Relaxed structures: Rb2Pt3Se4

The amount of Cl in Rb2Pt3Se4 was varied, by putting it in place of one Se atom in cells of 36 and 9 atoms. In each cell the atoms and the lattice relaxed.

Rb2Pt3Se4 (Fmmm), relaxed in WC (GPAW):
{"group": "Fmmm", "cell": {"a": 6.58, "b": 11.273, "c": 13.129}, "sites": [["Pt", "4a", 0, 0, 0], ["Pt", "8e", 0.25, 0.25, 0], ["Rb", "8i", 0, 0, 0.3571], ["Se", "16m", 0, 0.1676, 0.1207]]}

Cl substituting for Se in Rb2Pt3Se4 (Fmmm), 6.25% Cl, relaxed in r2SCAN (our DFT code):
36
Lattice="-6.5453 5.7293 -6.8031 6.5453 5.6297 6.7183 6.5453 -5.6297 -6.7183" pbc="T T T"
Se 3.273 1.832 -8.382
Se -0.034 3.827 -8.424
Se 3.273 -1.728 -8.294
Pt 1.716 2.954 -6.964
Pt 4.829 2.954 -6.964
Pt 4.909 -2.778 -6.763
Pt -1.6 2.9 -6.771
Pt 3.273 0.047 -6.677
Se 6.529 -3.753 -5.174
Se 0.124 3.856 -5.248
Se 6.422 3.856 -5.248
Se 3.273 -1.908 -5.134
Rb 3.273 5.627 -4.882
Rb -3.273 5.725 -4.893
Rb 0.091 0.16 -4.812
Rb 6.454 0.16 -4.812
Cl 3.273 1.514 -4.67
Rb 9.818 0.029 -1.977
Rb 0.04 5.662 -1.999
Rb 6.505 5.662 -1.999
Rb 3.273 -0.032 -1.855
Se 0.034 9.457 -1.706
Se 0.019 1.917 -1.632
Se 6.527 1.917 -1.632
Se 3.273 3.831 -1.585
Se 3.273 7.578 -1.602
Pt 6.566 0.003 -0.068
Pt 1.6 8.529 -0.053
Pt 1.635 2.857 -0.012
Pt 4.91 2.857 -0.012
Pt 8.182 2.852 -0.044
Pt 3.273 5.711 0.007
Se 6.562 1.876 1.544
Se 3.273 3.804 1.586
Se 3.273 7.64 1.566
Pt 6.525 5.633 6.651

Cl substituting for Se in Rb2Pt3Se4 (Fmmm), 6.25% Cl, relaxed in PBEsol (our DFT code):
36
Lattice="-6.5593 5.6145 -6.6278 6.5593 5.5606 6.582 6.5593 -5.5606 -6.582" pbc="T T T"
Se 3.28 1.862 -8.26
Se 0.039 3.707 -8.195
Se 3.28 -1.744 -8.134
Pt 1.678 2.794 -6.68
Pt 4.881 2.794 -6.68
Pt 4.911 -2.747 -6.597
Pt 3.28 0.079 -6.591
Pt -1.618 2.827 -6.617
Pt 0.04 5.598 -6.641
Pt 6.519 5.598 -6.641
Se 6.545 -3.69 -5.012
Se 3.28 -1.812 -4.992
Se 0.06 3.719 -5.035
Se 6.499 3.719 -5.035
Cl 3.28 1.817 -4.835
Rb -3.28 5.609 -4.772
Rb -0.003 0.051 -4.73
Rb 6.562 0.051 -4.73
Rb 3.28 5.584 -4.744
Rb 3.28 0.022 -1.872
Rb 9.839 0.006 -1.896
Rb 0.034 5.567 -1.935
Rb 6.526 5.567 -1.935
Se -0.009 1.868 -1.592
Se 6.569 1.868 -1.592
Se 3.28 3.724 -1.59
Se 3.28 7.48 -1.604
Se -0.039 9.268 -1.613
Pt 1.635 2.795 -0.009
Pt 4.924 2.795 -0.009
Pt 8.207 2.814 -0.015
Pt 3.28 5.604 -0.01
Pt 1.618 8.388 -0.035
Se 6.574 1.871 1.57
Se 3.28 3.719 1.574
Se 3.28 7.504 1.558

Cl substituting for Se in Rb2Pt3Se4 (Fmmm), 25% Cl, relaxed in r2SCAN (our DFT code):
9
Lattice="2.8594 -4.9078 0.9838 -2.8594 -4.9078 0.9838 -2.8594 1.1446 -8.7615" pbc="T T T"
Se -2.859 -0.719 -6.839
Pt -2.859 -8.254 -6.144
Rb -2.859 -3.854 -5.292
Cl -2.859 -6.993 -4.04
Rb 0 -5.114 -2.215
Se -2.859 -3.277 -1.793
Se 0 -1.139 -1.115
Pt -1.484 -2.667 0.131
Pt -1.376 -7.575 1.115

Cl substituting for Se in Rb2Pt3Se4 (Fmmm), 25% Cl, relaxed in PBEsol (our DFT code):
9
Lattice="2.8536 -4.8654 0.9287 -2.8536 -4.8654 0.9287 -2.8536 1.0777 -8.5552" pbc="T T T"
Se -2.854 -0.764 -6.679
Pt -2.854 -8.233 -6.04
Rb -2.854 -3.88 -5.227
Cl -2.854 -6.994 -3.977
Rb 0 -5.087 -2.132
Se -2.854 -3.294 -1.791
Se 0 -1.095 -1.139
Pt -1.481 -2.633 0.097
Pt -1.373 -7.498 1.026

Cl substituting for Se in Rb2Pt3Se4 (Fmmm), 25% Cl, relaxed in WC (GPAW):
9
Lattice="2.8598 -4.8676 0.9245 -2.8598 -4.8676 0.9245 -2.8598 1.0677 -8.5702" pbc="T T T"
Se -2.86 -0.784 -6.686
Pt -2.86 -8.249 -6.061
Rb -2.86 -3.898 -5.241
Cl -2.86 -7.008 -3.993
Rb 0 -5.08 -2.146
Se -2.86 -3.288 -1.8
Se 0 -1.09 -1.148
Pt -1.482 -2.636 0.096
Pt -1.378 -7.504 1.02
